Relaxed crystal structures

Na3RuO4 (C2/m), relaxed in r2SCAN:
{"group": "C2/m", "cell": {"a": 10.98, "b": 12.754, "c": 5.662, "beta": 109.74}, "sites": [["Na", "2a", 0, 0, 0], ["Na", "2b", 0, 0.5, 0], ["Na", "4f", 0.25, 0.25, 0.5], ["Na", "4g", 0, 0.2424, 0], ["Na", "4h", 0, 0.1244, 0.5], ["Na", "8j", 0.2454, 0.3749, 0.0179], ["Ru", "4h", 0, 0.3725, 0.5], ["Ru", "4i", 0.2449, 0, 0.4755], ["O", "4i", 0.1547, 0, 0.7025], ["O", "4i", 0.3877, 0, 0.2995], ["O", "8j", 0.1022, 0.273, 0.7234], ["O", "8j", 0.1217, 0.3887, 0.3115], ["O", "8j", 0.1456, 0.1075, 0.2689]]}

RuO(PO4) (C2/c), relaxed in r2SCAN:
{"group": "C2/c", "cell": {"a": 6.616, "b": 8.066, "c": 7.044, "beta": 115.92}, "sites": [["Ru", "4b", 0, 0.5, 0], ["P", "4e", 0, 0.1734, 0.25], ["O", "4e", 0, 0.5706, 0.25], ["O", "8f", 0.1846, 0.0615, 0.4075], ["O", "8f", 0.0968, 0.2798, 0.1276]]}

RuO(SO4) (C2/c), relaxed in r2SCAN:
{"group": "C2/c", "cell": {"a": 6.648, "b": 7.965, "c": 7.009, "beta": 115.05}, "sites": [["Ru", "4b", 0, 0.5, 0], ["S", "4e", 0, 0.1683, 0.25], ["O", "4e", 0, 0.5667, 0.25], ["O", "8f", 0.1701, 0.0605, 0.4074], ["O", "8f", 0.1105, 0.2723, 0.1459]]}

RuO2F (C2/c), relaxed in r2SCAN:
{"group": "C2/c", "cell": {"a": 8.737, "b": 4.869, "c": 7.483, "beta": 144.12}, "sites": [["Ru", "4a", 0, 0, 0], ["F", "4e", 0, 0.145, 0.25], ["O", "8f", 0.313, 0.1834, 0.2566]]}

AlRuO4 (P21/c), relaxed in r2SCAN:
{"group": "P2_1/c", "cell": {"a": 5.344, "b": 4.494, "c": 5.358, "beta": 114.06}, "sites": [["Al", "2a", 0, 0, 0], ["Ru", "2d", 0.5, 0, 0.5], ["O", "4e", 0.1497, 0.1976, 0.3456], ["O", "4e", 0.3423, 0.6922, 0.6477]]}
